Relaxed structures from a DFT study of an adlayer of PF3 on Al-terminated RuAl(100)

They can include metastable forms and reference structures, such as a clean host or a free molecule. Learned potentials proposed many of the starting structures, and made any amorphous part.

A slab (Al48F3PRu36), relaxed in rev-vdW-DF2 with the first 48 atoms held:
88
Lattice="10.7907 0 0 -4.1503 9.9606 0 0 0 25" pbc="T T F"
Al 0 0 6
Al 4.15 0.83 6
Al 8.3 1.66 6
Al 1.66 2.49 6
Al 5.81 3.32 6
Al -0.83 4.15 6
Al 3.32 4.98 6
Al 7.471 5.81 6
Al 0.83 6.64 6
Al 4.98 7.471 6
Al -1.66 8.3 6
Al 2.49 9.131 6
Ru 2.075 0.415 7.496
Ru 6.225 1.245 7.496
Ru -0.415 2.075 7.496
Ru 3.735 2.905 7.496
Ru 7.886 3.735 7.496
Ru 1.245 4.565 7.496
Ru 5.395 5.395 7.496
Ru -1.245 6.225 7.496
Ru 2.905 7.056 7.496
Ru 7.055 7.886 7.496
Ru 0.415 8.716 7.496
Ru 4.565 9.546 7.496
Al 0 0 8.993
Al 4.15 0.83 8.993
Al 8.3 1.66 8.993
Al 1.66 2.49 8.993
Al 5.81 3.32 8.993
Al -0.83 4.15 8.993
Al 3.32 4.98 8.993
Al 7.471 5.81 8.993
Al 0.83 6.64 8.993
Al 4.98 7.471 8.993
Al -1.66 8.3 8.993
Al 2.49 9.131 8.993
Ru 2.075 0.415 10.489
Ru 6.225 1.245 10.489
Ru -0.415 2.075 10.489
Ru 3.735 2.905 10.489
Ru 7.886 3.735 10.489
Ru 1.245 4.565 10.489
Ru 5.395 5.395 10.489
Ru -1.245 6.225 10.489
Ru 2.905 7.056 10.489
Ru 7.055 7.886 10.489
Ru 0.415 8.716 10.489
Ru 4.565 9.546 10.489
Al 4.153 0.824 11.967
Al 8.298 1.666 11.967
Al 1.663 2.504 11.967
Al 5.813 3.335 11.977
Al -0.826 4.146 11.979
Al 3.337 4.994 11.992
Al 7.459 5.811 11.986
Al 0.842 6.64 11.986
Al 4.965 7.457 11.992
Al -1.664 8.305 11.979
Al 2.488 9.116 11.977
Al 6.637 9.947 11.967
Ru 2.076 0.423 13.503
Ru 6.226 1.245 13.511
Ru -0.415 2.067 13.503
Ru 3.749 2.909 13.523
Ru 7.895 3.756 13.531
Ru 1.24 4.579 13.536
Ru -1.245 6.226 13.469
Ru 7.062 7.872 13.537
Ru 0.406 8.694 13.531
Ru 4.552 9.542 13.523
Ru 5.431 5.406 13.591
Ru 2.871 7.045 13.59
Al 4.149 0.819 14.776
Al 8.302 1.672 14.776
Al 1.659 2.493 14.773
Al 5.839 3.316 14.807
Al 3.314 4.968 14.813
Al 4.987 7.483 14.814
Al 2.463 9.134 14.807
Al -4.149 9.958 14.773
Al -0.813 4.09 14.88
Al -1.676 8.362 14.883
Al 7.592 5.834 14.956
Al 0.71 6.617 14.956
F -0.831 4.181 16.677
F -1.655 8.277 16.677
P -1.24 6.222 16.793
F -1.235 6.217 18.427

A slab (Al48F3PRu36), relaxed in rev-vdW-DF2 with the first 48 atoms held:
88
Lattice="10.7907 0 0 -4.1503 9.9606 0 0 0 25" pbc="T T F"
Al 0 0 6
Al 4.15 0.83 6
Al 8.3 1.66 6
Al 1.66 2.49 6
Al 5.81 3.32 6
Al -0.83 4.15 6
Al 3.32 4.98 6
Al 7.471 5.81 6
Al 0.83 6.64 6
Al 4.98 7.471 6
Al -1.66 8.3 6
Al 2.49 9.131 6
Ru 2.075 0.415 7.496
Ru 6.225 1.245 7.496
Ru -0.415 2.075 7.496
Ru 3.735 2.905 7.496
Ru 7.886 3.735 7.496
Ru 1.245 4.565 7.496
Ru 5.395 5.395 7.496
Ru -1.245 6.225 7.496
Ru 2.905 7.056 7.496
Ru 7.055 7.886 7.496
Ru 0.415 8.716 7.496
Ru 4.565 9.546 7.496
Al 0 0 8.993
Al 4.15 0.83 8.993
Al 8.3 1.66 8.993
Al 1.66 2.49 8.993
Al 5.81 3.32 8.993
Al -0.83 4.15 8.993
Al 3.32 4.98 8.993
Al 7.471 5.81 8.993
Al 0.83 6.64 8.993
Al 4.98 7.471 8.993
Al -1.66 8.3 8.993
Al 2.49 9.131 8.993
Ru 2.075 0.415 10.489
Ru 6.225 1.245 10.489
Ru -0.415 2.075 10.489
Ru 3.735 2.905 10.489
Ru 7.886 3.735 10.489
Ru 1.245 4.565 10.489
Ru 5.395 5.395 10.489
Ru -1.245 6.225 10.489
Ru 2.905 7.056 10.489
Ru 7.055 7.886 10.489
Ru 0.415 8.716 10.489
Ru 4.565 9.546 10.489
Al 0.001 0 11.969
Al 4.154 0.831 11.968
Al 8.302 1.661 11.97
Al 1.654 2.49 11.969
Al 5.81 3.321 11.968
Al -0.83 4.149 11.97
Al 3.321 4.98 11.967
Al 7.472 5.805 11.969
Al 0.83 6.641 11.968
Al 4.979 7.475 11.968
Al -1.661 8.301 11.967
Al 2.49 9.129 11.969
Ru 2.078 0.415 13.527
Ru 6.233 1.247 13.527
Ru -0.426 2.072 13.54
Ru 3.733 2.905 13.531
Ru 7.887 3.724 13.537
Ru 1.247 4.567 13.53
Ru 5.394 5.398 13.528
Ru -1.244 6.228 13.53
Ru 2.904 7.054 13.531
Ru 7.056 7.883 13.53
Ru 0.415 8.715 13.532
Ru 4.564 9.554 13.53
Al 4.158 0.831 14.788
Al 8.294 1.654 14.844
Al 1.654 2.489 14.788
Al 5.81 3.32 14.792
Al -0.829 4.153 14.789
Al 3.322 4.98 14.795
Al 7.471 5.803 14.788
Al 0.83 6.64 14.798
Al 4.978 7.478 14.788
Al -1.661 8.302 14.795
Al 2.494 9.136 14.796
Al -4.149 9.959 14.791
P 8.363 1.725 17.318
F 9.07 2.96 18.027
F 9.102 0.572 18.121
F 7.017 1.746 18.159

A slab (Al48F6P2Ru36), relaxed in rev-vdW-DF2 with the first 48 atoms held:
92
Lattice="10.7907 0 0 -4.1503 9.9606 0 0 0 25" pbc="T T F"
Al 0 0 6
Al 4.15 0.83 6
Al 8.3 1.66 6
Al 1.66 2.49 6
Al 5.81 3.32 6
Al -0.83 4.15 6
Al 3.32 4.98 6
Al 7.471 5.81 6
Al 0.83 6.64 6
Al 4.98 7.471 6
Al -1.66 8.3 6
Al 2.49 9.131 6
Ru 2.075 0.415 7.496
Ru 6.225 1.245 7.496
Ru -0.415 2.075 7.496
Ru 3.735 2.905 7.496
Ru 7.886 3.735 7.496
Ru 1.245 4.565 7.496
Ru 5.395 5.395 7.496
Ru -1.245 6.225 7.496
Ru 2.905 7.056 7.496
Ru 7.055 7.886 7.496
Ru 0.415 8.716 7.496
Ru 4.565 9.546 7.496
Al 0 0 8.993
Al 4.15 0.83 8.993
Al 8.3 1.66 8.993
Al 1.66 2.49 8.993
Al 5.81 3.32 8.993
Al -0.83 4.15 8.993
Al 3.32 4.98 8.993
Al 7.471 5.81 8.993
Al 0.83 6.64 8.993
Al 4.98 7.471 8.993
Al -1.66 8.3 8.993
Al 2.49 9.131 8.993
Ru 2.075 0.415 10.489
Ru 6.225 1.245 10.489
Ru -0.415 2.075 10.489
Ru 3.735 2.905 10.489
Ru 7.886 3.735 10.489
Ru 1.245 4.565 10.489
Ru 5.395 5.395 10.489
Ru -1.245 6.225 10.489
Ru 2.905 7.056 10.489
Ru 7.055 7.886 10.489
Ru 0.415 8.716 10.489
Ru 4.565 9.546 10.489
Al 0.025 0.008 11.991
Al 4.127 0.795 12.013
Al 8.303 1.668 11.976
Al 1.662 2.464 11.991
Al 5.798 3.3 11.962
Al -0.837 4.145 11.976
Al 3.327 4.986 11.976
Al 7.484 5.83 11.962
Al 0.827 6.667 11.991
Al 4.978 7.462 11.976
Al -1.637 8.336 12.014
Al 2.465 9.122 11.991
Ru 1.246 4.566 13.445
Ru 4.566 9.546 13.445
Ru 6.23 1.217 13.525
Ru -0.406 2.068 13.532
Ru 3.707 2.899 13.524
Ru 7.876 3.741 13.482
Ru 5.404 5.389 13.481
Ru -1.218 6.233 13.526
Ru 2.896 7.06 13.533
Ru 7.051 7.913 13.525
Ru 2.028 0.446 13.659
Ru 0.461 8.685 13.659
Al 4.162 0.848 14.829
Al 5.808 3.317 14.754
Al 7.472 5.813 14.754
Al -1.672 8.284 14.83
Al 8.29 1.727 14.858
Al -0.894 4.133 14.854
Al 3.387 4.995 14.86
Al 4.991 7.403 14.856
Al 10.658 0.001 14.97
Al 1.608 2.613 14.971
Al 0.882 6.519 14.969
Al 2.623 9.129 14.969
F 8.271 1.607 16.647
F -0.782 4.192 16.647
F 3.285 4.926 16.648
F 5.007 7.531 16.648
P 1.24 4.557 16.758
P 4.566 9.54 16.758
F 1.237 4.542 18.377
F 4.566 9.538 18.377

A slab (Al48F6P2Ru36), relaxed in rev-vdW-DF2 with the first 48 atoms held:
92
Lattice="10.7907 0 0 -4.1503 9.9606 0 0 0 25" pbc="T T F"
Al 0 0 6
Al 4.15 0.83 6
Al 8.3 1.66 6
Al 1.66 2.49 6
Al 5.81 3.32 6
Al -0.83 4.15 6
Al 3.32 4.98 6
Al 7.471 5.81 6
Al 0.83 6.64 6
Al 4.98 7.471 6
Al -1.66 8.3 6
Al 2.49 9.131 6
Ru 2.075 0.415 7.496
Ru 6.225 1.245 7.496
Ru -0.415 2.075 7.496
Ru 3.735 2.905 7.496
Ru 7.886 3.735 7.496
Ru 1.245 4.565 7.496
Ru 5.395 5.395 7.496
Ru -1.245 6.225 7.496
Ru 2.905 7.056 7.496
Ru 7.055 7.886 7.496
Ru 0.415 8.716 7.496
Ru 4.565 9.546 7.496
Al 0 0 8.993
Al 4.15 0.83 8.993
Al 8.3 1.66 8.993
Al 1.66 2.49 8.993
Al 5.81 3.32 8.993
Al -0.83 4.15 8.993
Al 3.32 4.98 8.993
Al 7.471 5.81 8.993
Al 0.83 6.64 8.993
Al 4.98 7.471 8.993
Al -1.66 8.3 8.993
Al 2.49 9.131 8.993
Ru 2.075 0.415 10.489
Ru 6.225 1.245 10.489
Ru -0.415 2.075 10.489
Ru 3.735 2.905 10.489
Ru 7.886 3.735 10.489
Ru 1.245 4.565 10.489
Ru 5.395 5.395 10.489
Ru -1.245 6.225 10.489
Ru 2.905 7.056 10.489
Ru 7.055 7.886 10.489
Ru 0.415 8.716 10.489
Ru 4.565 9.546 10.489
Al -0.003 0.022 11.986
Al 4.153 0.808 11.986
Al 8.315 1.66 11.986
Al 1.651 2.484 11.981
Al 5.82 3.327 11.981
Al -0.845 4.151 11.986
Al 3.317 5.003 11.986
Al 7.473 5.788 11.986
Al 0.845 6.64 11.986
Al 4.971 7.464 11.981
Al -1.65 8.307 11.981
Al 2.475 9.131 11.986
Ru 3.735 2.905 13.446
Ru 7.056 7.886 13.446
Ru 2.074 0.415 13.533
Ru 6.209 1.257 13.529
Ru 1.261 4.553 13.53
Ru 5.394 5.395 13.531
Ru -1.261 6.237 13.53
Ru 4.582 9.533 13.528
Ru -0.379 2.097 13.557
Ru 7.849 3.713 13.558
Ru 2.942 7.078 13.557
Ru 0.379 8.693 13.558
Al 8.302 1.647 14.791
Al -0.832 4.162 14.791
Al 0.833 6.628 14.791
Al 2.489 9.143 14.791
Al 0.008 0.067 14.892
Al 4.142 0.764 14.887
Al 1.779 2.5 14.936
Al 5.692 3.311 14.938
Al 3.329 5.047 14.888
Al 7.461 5.745 14.883
Al 5.099 7.48 14.938
Al -1.779 8.292 14.937
F 4.16 0.877 16.678
F 3.32 4.938 16.678
F 7.467 5.864 16.678
F 6.627 9.925 16.678
P 3.742 2.905 16.785
P 7.049 7.876 16.785
F 3.753 2.907 18.402
F 7.039 7.869 18.403

A slab (Al48F6P2Ru36), relaxed in rev-vdW-DF2 with the first 48 atoms held:
92
Lattice="10.7907 0 0 -4.1503 9.9606 0 0 0 25" pbc="T T F"
Al 0 0 6
Al 4.15 0.83 6
Al 8.3 1.66 6
Al 1.66 2.49 6
Al 5.81 3.32 6
Al -0.83 4.15 6
Al 3.32 4.98 6
Al 7.471 5.81 6
Al 0.83 6.64 6
Al 4.98 7.471 6
Al -1.66 8.3 6
Al 2.49 9.131 6
Ru 2.075 0.415 7.496
Ru 6.225 1.245 7.496
Ru -0.415 2.075 7.496
Ru 3.735 2.905 7.496
Ru 7.886 3.735 7.496
Ru 1.245 4.565 7.496
Ru 5.395 5.395 7.496
Ru -1.245 6.225 7.496
Ru 2.905 7.056 7.496
Ru 7.055 7.886 7.496
Ru 0.415 8.716 7.496
Ru 4.565 9.546 7.496
Al 0 0 8.993
Al 4.15 0.83 8.993
Al 8.3 1.66 8.993
Al 1.66 2.49 8.993
Al 5.81 3.32 8.993
Al -0.83 4.15 8.993
Al 3.32 4.98 8.993
Al 7.471 5.81 8.993
Al 0.83 6.64 8.993
Al 4.98 7.471 8.993
Al -1.66 8.3 8.993
Al 2.49 9.131 8.993
Ru 2.075 0.415 10.489
Ru 6.225 1.245 10.489
Ru -0.415 2.075 10.489
Ru 3.735 2.905 10.489
Ru 7.886 3.735 10.489
Ru 1.245 4.565 10.489
Ru 5.395 5.395 10.489
Ru -1.245 6.225 10.489
Ru 2.905 7.056 10.489
Ru 7.055 7.886 10.489
Ru 0.415 8.716 10.489
Ru 4.565 9.546 10.489
Al 4.165 0.834 11.964
Al 8.293 1.676 11.981
Al 1.658 2.505 11.964
Al 5.819 3.354 12.001
Al -0.837 4.136 11.985
Al 3.348 5.001 12.001
Al 7.449 5.785 12.006
Al 0.848 6.64 11.981
Al 4.965 7.441 12.006
Al -1.677 8.303 11.974
Al 2.48 9.119 11.985
Al -4.142 9.946 11.974
Ru 2.084 0.428 13.481
Ru 6.245 1.243 13.519
Ru -0.432 2.052 13.502
Ru 3.749 2.926 13.52
Ru 1.236 4.583 13.519
Ru -1.248 6.217 13.452
Ru 7.041 7.864 13.542
Ru 0.4 8.691 13.502
Ru 4.559 9.539 13.452
Ru 7.904 3.719 13.584
Ru 2.883 7.066 13.584
Ru 5.434 5.454 13.669
Al 0.065 0.01 14.846
Al 4.153 0.82 14.755
Al 1.649 2.488 14.755
Al 5.835 3.308 14.823
Al 3.299 4.998 14.823
Al -1.676 8.364 14.846
Al 8.328 1.552 14.939
Al -0.8 4.057 14.903
Al 0.72 6.624 14.938
Al 2.393 9.123 14.903
Al 7.608 5.832 14.98
Al 4.948 7.605 14.98
F 10.713 0.02 16.651
F -0.778 4.166 16.677
F -1.614 8.236 16.651
F 2.485 9.187 16.677
P -1.208 6.272 16.77
P 4.593 9.601 16.77
F -1.178 6.315 18.387
F 4.619 9.649 18.387

A slab (Al48F6P2Ru36), relaxed in rev-vdW-DF2 with the first 48 atoms held:
92
Lattice="10.7907 0 0 -4.1503 9.9606 0 0 0 25" pbc="T T F"
Al 0 0 6
Al 4.15 0.83 6
Al 8.3 1.66 6
Al 1.66 2.49 6
Al 5.81 3.32 6
Al -0.83 4.15 6
Al 3.32 4.98 6
Al 7.471 5.81 6
Al 0.83 6.64 6
Al 4.98 7.471 6
Al -1.66 8.3 6
Al 2.49 9.131 6
Ru 2.075 0.415 7.496
Ru 6.225 1.245 7.496
Ru -0.415 2.075 7.496
Ru 3.735 2.905 7.496
Ru 7.886 3.735 7.496
Ru 1.245 4.565 7.496
Ru 5.395 5.395 7.496
Ru -1.245 6.225 7.496
Ru 2.905 7.056 7.496
Ru 7.055 7.886 7.496
Ru 0.415 8.716 7.496
Ru 4.565 9.546 7.496
Al 0 0 8.993
Al 4.15 0.83 8.993
Al 8.3 1.66 8.993
Al 1.66 2.49 8.993
Al 5.81 3.32 8.993
Al -0.83 4.15 8.993
Al 3.32 4.98 8.993
Al 7.471 5.81 8.993
Al 0.83 6.64 8.993
Al 4.98 7.471 8.993
Al -1.66 8.3 8.993
Al 2.49 9.131 8.993
Ru 2.075 0.415 10.489
Ru 6.225 1.245 10.489
Ru -0.415 2.075 10.489
Ru 3.735 2.905 10.489
Ru 7.886 3.735 10.489
Ru 1.245 4.565 10.489
Ru 5.395 5.395 10.489
Ru -1.245 6.225 10.489
Ru 2.905 7.056 10.489
Ru 7.055 7.886 10.489
Ru 0.415 8.716 10.489
Ru 4.565 9.546 10.489
Al 0.002 0.001 11.973
Al 4.149 0.829 11.973
Al 8.308 1.647 11.976
Al 1.676 2.508 11.987
Al 5.798 3.335 11.979
Al -0.818 4.163 11.987
Al 3.309 4.956 12.001
Al 7.482 5.835 12.001
Al 0.818 6.627 11.988
Al 4.992 7.456 11.979
Al -1.675 8.283 11.987
Al 2.483 9.144 11.976
Ru 2.075 0.415 13.518
Ru 6.232 1.277 13.505
Ru -0.419 2.095 13.517
Ru 7.891 3.744 13.453
Ru 5.396 5.395 13.546
Ru 2.899 7.047 13.453
Ru 0.42 8.695 13.517
Ru 4.558 9.513 13.506
Ru 3.772 2.906 13.56
Ru 1.211 4.581 13.584
Ru -1.211 6.21 13.584
Ru 7.019 7.884 13.559
Al 10.765 0.008 14.783
Al 4.175 0.821 14.783
Al 8.316 1.591 14.845
Al 1.658 2.496 14.791
Al -1.657 8.295 14.79
Al 2.474 9.2 14.849
Al 5.926 3.347 14.935
Al 3.339 4.921 14.904
Al 7.452 5.871 14.908
Al 4.865 7.444 14.934
Al -0.935 4.125 14.974
Al 0.935 6.666 14.974
F 8.329 1.718 16.649
F 2.459 9.078 16.649
F 3.283 5.014 16.686
F 7.505 5.784 16.686
P 7.932 3.695 16.779
P 2.858 7.087 16.778
F 8.02 3.673 18.395
F 2.768 7.104 18.394

A slab (Al48F9P3Ru36), relaxed in rev-vdW-DF2 with the first 48 atoms held:
96
Lattice="10.7907 0 0 -4.1503 9.9606 0 0 0 25" pbc="T T F"
Al 0 0 6
Al 4.15 0.83 6
Al 8.3 1.66 6
Al 1.66 2.49 6
Al 5.81 3.32 6
Al -0.83 4.15 6
Al 3.32 4.98 6
Al 7.471 5.81 6
Al 0.83 6.64 6
Al 4.98 7.471 6
Al -1.66 8.3 6
Al 2.49 9.131 6
Ru 2.075 0.415 7.496
Ru 6.225 1.245 7.496
Ru -0.415 2.075 7.496
Ru 3.735 2.905 7.496
Ru 7.886 3.735 7.496
Ru 1.245 4.565 7.496
Ru 5.395 5.395 7.496
Ru -1.245 6.225 7.496
Ru 2.905 7.056 7.496
Ru 7.055 7.886 7.496
Ru 0.415 8.716 7.496
Ru 4.565 9.546 7.496
Al 0 0 8.993
Al 4.15 0.83 8.993
Al 8.3 1.66 8.993
Al 1.66 2.49 8.993
Al 5.81 3.32 8.993
Al -0.83 4.15 8.993
Al 3.32 4.98 8.993
Al 7.471 5.81 8.993
Al 0.83 6.64 8.993
Al 4.98 7.471 8.993
Al -1.66 8.3 8.993
Al 2.49 9.131 8.993
Ru 2.075 0.415 10.489
Ru 6.225 1.245 10.489
Ru -0.415 2.075 10.489
Ru 3.735 2.905 10.489
Ru 7.886 3.735 10.489
Ru 1.245 4.565 10.489
Ru 5.395 5.395 10.489
Ru -1.245 6.225 10.489
Ru 2.905 7.056 10.489
Ru 7.055 7.886 10.489
Ru 0.415 8.716 10.489
Ru 4.565 9.546 10.489
Al 10.78 0.004 11.979
Al 4.161 0.826 11.979
Al 8.321 1.653 11.971
Al 1.674 2.521 11.999
Al 5.795 3.337 11.975
Al -0.81 4.188 12.009
Al 3.298 4.948 12.008
Al 7.492 5.843 12.008
Al 0.81 6.603 12.009
Al 4.995 7.454 11.975
Al -1.674 8.27 11.999
Al 2.469 9.137 11.972
Ru 2.075 0.415 13.441
Ru 7.896 3.755 13.443
Ru 2.894 7.036 13.443
Ru 6.24 1.283 13.48
Ru -0.396 2.101 13.524
Ru 5.395 5.396 13.527
Ru 0.395 8.69 13.525
Ru 4.551 9.508 13.48
Ru 3.759 2.888 13.551
Ru 1.212 4.53 13.646
Ru -1.212 6.261 13.645
Ru 7.031 7.903 13.551
Al 8.318 1.589 14.818
Al 2.473 9.201 14.818
Al 4.244 0.836 14.865
Al 5.917 3.342 14.92
Al 3.35 4.887 14.919
Al 7.441 5.905 14.919
Al 4.874 7.448 14.921
Al 6.547 9.954 14.866
Al 1.695 2.373 14.957
Al -0.947 4.13 14.992
Al 0.946 6.661 14.991
Al -1.696 8.418 14.958
F 8.275 1.732 16.624
F 2.519 9.056 16.625
F 0.052 0.024 16.65
P 2.078 0.415 16.747
F 4.095 0.804 16.65
F 3.345 5.011 16.686
F 7.449 5.778 16.687
P 7.877 3.67 16.755
P 2.917 7.122 16.756
F 2.079 0.415 18.354
F 7.902 3.627 18.362
F 2.9 7.167 18.363

A slab (Al48F9P3Ru36), relaxed in rev-vdW-DF2 with the first 48 atoms held:
96
Lattice="10.7907 0 0 -4.1503 9.9606 0 0 0 25" pbc="T T F"
Al 0 0 6
Al 4.15 0.83 6
Al 8.3 1.66 6
Al 1.66 2.49 6
Al 5.81 3.32 6
Al -0.83 4.15 6
Al 3.32 4.98 6
Al 7.471 5.81 6
Al 0.83 6.64 6
Al 4.98 7.471 6
Al -1.66 8.3 6
Al 2.49 9.131 6
Ru 2.075 0.415 7.496
Ru 6.225 1.245 7.496
Ru -0.415 2.075 7.496
Ru 3.735 2.905 7.496
Ru 7.886 3.735 7.496
Ru 1.245 4.565 7.496
Ru 5.395 5.395 7.496
Ru -1.245 6.225 7.496
Ru 2.905 7.056 7.496
Ru 7.055 7.886 7.496
Ru 0.415 8.716 7.496
Ru 4.565 9.546 7.496
Al 0 0 8.993
Al 4.15 0.83 8.993
Al 8.3 1.66 8.993
Al 1.66 2.49 8.993
Al 5.81 3.32 8.993
Al -0.83 4.15 8.993
Al 3.32 4.98 8.993
Al 7.471 5.81 8.993
Al 0.83 6.64 8.993
Al 4.98 7.471 8.993
Al -1.66 8.3 8.993
Al 2.49 9.131 8.993
Ru 2.075 0.415 10.489
Ru 6.225 1.245 10.489
Ru -0.415 2.075 10.489
Ru 3.735 2.905 10.489
Ru 7.886 3.735 10.489
Ru 1.245 4.565 10.489
Ru 5.395 5.395 10.489
Ru -1.245 6.225 10.489
Ru 2.905 7.056 10.489
Ru 7.055 7.886 10.489
Ru 0.415 8.716 10.489
Ru 4.565 9.546 10.489
Al 4.159 0.86 11.997
Al 8.289 1.664 11.98
Al 1.671 2.486 11.98
Al 5.801 3.29 11.997
Al -0.821 4.181 11.997
Al 3.309 4.984 11.98
Al 7.481 5.806 11.98
Al 0.82 6.61 11.997
Al 4.99 7.501 11.997
Al -1.671 8.304 11.98
Al 2.501 9.127 11.98
Al 6.631 9.93 11.997
Ru -0.415 2.075 13.439
Ru 5.395 5.395 13.439
Ru 0.415 8.716 13.439
Ru 2.075 0.415 13.524
Ru 7.885 3.735 13.523
Ru 2.905 7.055 13.523
Ru 6.263 1.216 13.556
Ru 3.697 2.934 13.556
Ru 1.283 4.536 13.556
Ru -1.284 6.255 13.556
Ru 7.093 7.856 13.556
Ru 4.527 9.575 13.556
Al 4.131 0.902 14.868
Al 5.829 3.248 14.868
Al -0.85 4.222 14.868
Al 0.849 6.569 14.868
Al 4.96 7.542 14.868
Al 6.659 9.889 14.869
Al 8.404 1.694 14.953
Al 1.555 2.456 14.952
Al 3.424 5.015 14.953
Al 7.365 5.776 14.952
Al -1.556 8.335 14.952
Al 2.385 9.096 14.952
F -0.005 0.061 16.656
F 4.151 0.768 16.655
F 5.805 3.381 16.656
F -0.833 4.088 16.656
F 0.828 6.702 16.656
F 4.978 7.408 16.655
P -0.42 2.075 16.758
P 5.39 5.395 16.758
P 0.415 8.715 16.758
F -0.43 2.074 18.366
F 5.38 5.393 18.366
F 0.415 8.716 18.366
